Relaxed surfaces of PtTe (R-3m)

Miller indices refer to the conventional cell with roughly a = 4.0 Å, c = 20.3 Å. A slab's termination, or an adsorbate's site, needn't be the most stable one. Unless it was free, the lattice is the bulk crystal's, which may come from another functional.

A (0001) slab (4 Pt and 4 Te atoms), relaxed in r2SCAN:
8
Lattice="3.979 0 0 -1.9895 3.4459 0 0 0 25.103" pbc="T T F"
Te 0 0 7.155
Pt 0 2.297 8.385
Pt 1.989 1.149 9.87
Te 0 0 11.12
Te 0 2.297 13.983
Pt 1.989 1.149 15.233
Pt 0 0 16.718
Te 0 2.297 17.948
